Relaxed structures: Al0.5625Ga0.4375As0.0625P0.9375/Al0.625Ga0.375As on GaAs(001)

Each layer is strained to the substrate's lattice, and an alloy is one quasirandom cell.

Bulk Al0.5625Ga0.4375As0.0625P0.9375, strained in its (001) plane (9 Al, 1 As, 7 Ga and 15 P atoms), relaxed in r2SCAN+rVV10:
32
Lattice="7.9917 0 0 0 7.9917 0 0 0 10.5614" pbc="T T T"
Ga 3.998 3.997 0.66
Al 7.991 3.997 0.659
Ga 4.007 7.991 0.672
Al 7.984 7.991 0.67
P 2 -0.001 1.983
P 5.993 0 1.981
P 1.998 3.995 1.98
P 5.993 3.997 1.978
Al 2.001 2 3.299
Al 5.989 1.993 3.292
Al 2.001 5.99 3.297
Ga 5.99 6 3.286
P 4.002 1.991 4.61
P 7.985 1.991 4.608
P 4.005 5.999 4.61
P 7.983 6 4.609
Ga 4.044 3.998 5.908
Al 7.949 3.998 5.905
Al 4.001 7.989 5.942
Al 7.986 7.989 5.94
P 1.998 0 7.255
As 2 3.998 7.261
P 5.995 3.996 7.262
P 5.993 7.991 7.257
Al 1.997 1.955 8.615
Ga 5.99 1.994 8.583
Ga 1.999 6.039 8.617
Ga 5.991 5.997 8.584
P 4.002 1.99 9.911
P 7.983 1.992 9.916
P 4.001 6.002 9.914
P 7.984 6 9.919

A superlattice of the two layers (31 Al, 25 As, 17 Ga and 23 P atoms), relaxed in r2SCAN:
96
Lattice="7.9917 0 0 0 7.9917 0 0 0 32.8523" pbc="T T T"
Al 0.001 3.998 0.66
Ga 3.995 3.997 0.659
Al 0.003 7.99 0.657
Ga 3.994 7.99 0.658
P 1.999 0 1.986
P 5.993 0.001 1.963
P 1.998 3.995 1.985
P 5.993 3.996 1.977
Al 2.001 1.999 3.301
Al 5.989 1.991 3.288
Al 2.001 5.991 3.299
Ga 5.99 6.001 3.284
P 4.004 1.99 4.608
P 7.983 1.989 4.607
P 4.006 6.001 4.609
P 7.983 6.002 4.608
Ga 4.043 3.998 5.909
Al 7.948 3.998 5.902
Al 4.002 7.99 5.942
Al 7.987 7.99 5.94
P 1.999 0 7.256
P 5.994 0 7.257
As 1.998 3.995 7.262
P 5.996 3.996 7.263
Al 1.997 1.953 8.619
Ga 5.992 1.995 8.585
Ga 1.999 6.038 8.618
Ga 5.993 5.997 8.586
P 4.004 1.989 9.915
P 7.982 1.991 9.922
P 4.003 6.002 9.917
P 7.984 6.001 9.924
Ga 3.999 3.997 11.226
Al 7.991 3.997 11.225
Ga 4.008 7.99 11.241
Al 7.982 7.99 11.24
P 2 -0.001 12.548
P 1.998 3.996 12.545
P 5.994 3.997 12.545
P 5.993 7.991 12.564
Al 2.001 1.999 13.861
Al 5.989 2.002 13.87
Al 2.001 5.991 13.86
Ga 5.99 5.99 13.868
P 0.001 1.998 15.178
P 3.994 1.998 15.181
P 0.002 5.993 15.182
P 3.994 5.994 15.184
Al -0.001 0 16.499
Al 3.997 0.001 16.503
Ga 3.996 3.997 16.506
Al 7.99 3.996 16.499
As 5.995 0 17.92
As 1.994 3.997 17.921
As 5.997 3.996 17.923
As 1.998 7.99 17.918
Al 1.999 1.998 19.336
Al 5.993 1.998 19.337
Al 1.999 5.994 19.338
Al 5.993 5.994 19.337
As -0.001 1.996 20.752
As 3.997 1.998 20.752
As 3.997 5.994 20.753
As 7.991 5.995 20.752
Al 0.003 0 22.172
Ga 3.997 0 22.176
Ga 0.001 3.996 22.173
Ga 3.995 3.996 22.174
As 1.997 0 23.593
As 5.997 0 23.59
As 1.998 3.996 23.592
As 5.994 3.996 23.591
Al 1.998 1.999 25.004
Ga 5.992 1.999 25.009
Al 1.998 5.993 25.004
Ga 5.992 5.993 25.009
As 0.003 1.997 26.425
As 3.993 1.996 26.425
As 0.003 5.995 26.425
As 3.993 5.996 26.425
Al 4 0 27.846
Al 7.989 0 27.842
Ga 3.998 3.996 27.841
Al 7.988 3.996 27.838
As 1.998 0.001 29.259
As 5.994 0 29.264
As 1.995 3.996 29.26
As 5.996 3.996 29.263
Al 1.996 1.998 30.678
Al 5.995 1.998 30.681
Al 1.996 5.994 30.677
Al 5.995 5.993 30.68
As 0 2 32.096
As 3.994 1.999 32.09
As 0.001 5.992 32.094
As 3.994 5.993 32.089
